Relaxed crystal structures

HoAu3 (Pm-3m), relaxed in PBE:
{"group": "Pm-3m", "cell": {"a": 4.339}, "sites": [["Ho", "1a", 0, 0, 0], ["Au", "3c", 0, 0.5, 0.5]]}

Ho2Au5 (P21/m), relaxed in PBE:
{"group": "P2_1/m", "cell": {"a": 5.211, "b": 5.17, "c": 10.889, "beta": 103.77}, "sites": [["Ho", "2e", 0.1645, 0.25, 0.0956], ["Ho", "2e", 0.427, 0.25, 0.6538], ["Au", "2e", 0.7222, 0.25, 0.2303], ["Au", "2e", 0.2802, 0.25, 0.3704], ["Au", "2e", 0.8471, 0.25, 0.505], ["Au", "2e", 1.0023, 0.25, 0.8024], ["Au", "2e", 0.5828, 0.25, 0.9441]]}

HoAu4 (P21/m), relaxed in PBE:
{"group": "P2_1/m", "cell": {"a": 5.221, "b": 5.033, "c": 7.876, "beta": 109.46}, "sites": [["Ho", "2e", 0.2542, 0.25, 0.1951], ["Au", "2e", 0.8577, 0.25, 0.4006], ["Au", "2e", 0.4626, 0.25, 0.6015], ["Au", "2e", 0.0611, 0.25, 0.791], ["Au", "2e", 0.6618, 0.25, -0.0016]]}

HoAu4 (Pnma), relaxed in PBE:
{"group": "Pnma", "cell": {"a": 5.213, "b": 5.036, "c": 14.898}, "sites": [["Ho", "4c", 0.153, 0.25, 0.0963], ["Au", "4c", 0.6516, 0.25, 0.2002], ["Au", "4c", 0.6604, 0.25, -0.0036], ["Au", "4c", 0.1731, 0.25, 0.8952], ["Au", "4c", 0.6802, 0.25, 0.7999]]}

HoAu4 (Pmm2), relaxed in PBE:
{"group": "Pmm2", "cell": {"a": 5.039, "b": 14.822, "c": 5.221}, "sites": [["Ho", "1a", 0, 0, 0.01], ["Ho", "1b", 0, 0.5, 0.5154], ["Au", "2g", 0, 0.1008, 0.5029], ["Au", "2g", 0, 0.2036, 0.0016], ["Au", "2g", 0, 0.2988, 0.5095], ["Au", "2g", 0, 0.4002, 0.0162], ["Au", "1c", 0.5, 0, 0.3333], ["Au", "1d", 0.5, 0.5, 0.837], ["Au", "2h", 0.5, 0.0998, 0.828], ["Ho", "2h", 0.5, 0.2005, 0.3218], ["Au", "2h", 0.5, 0.3046, 0.8222], ["Au", "2h", 0.5, 0.402, 0.3303]]}

HoAu4 (P21/m), relaxed in PBE:
{"group": "P2_1/m", "cell": {"a": 5.159, "b": 5.001, "c": 15.172, "beta": 90.14}, "sites": [["Ho", "2e", 0.1582, 0.25, 0.1025], ["Ho", "2e", 0.1552, 0.25, 0.6975], ["Au", "2e", 0.6664, 0.25, 0.2059], ["Au", "2e", 0.1715, 0.25, 0.3031], ["Au", "2e", 0.6661, 0.25, 0.4034], ["Au", "2e", 0.1584, 0.25, 0.4972], ["Au", "2e", 0.6517, 0.25, 0.5943], ["Au", "2e", 0.6615, 0.25, 0.7992], ["Au", "2e", 0.1681, 0.25, 0.8992], ["Au", "2e", 0.6633, 0.25, -0.0014]]}

HoAu3 (P63/mmc), relaxed in PBE:
{"group": "P6_3/mmc", "cell": {"a": 6.165, "c": 4.889}, "sites": [["Ho", "2c", "1/3", "2/3", 0.25], ["Au", "6h", 0.8373, 0.6746, 0.25]]}
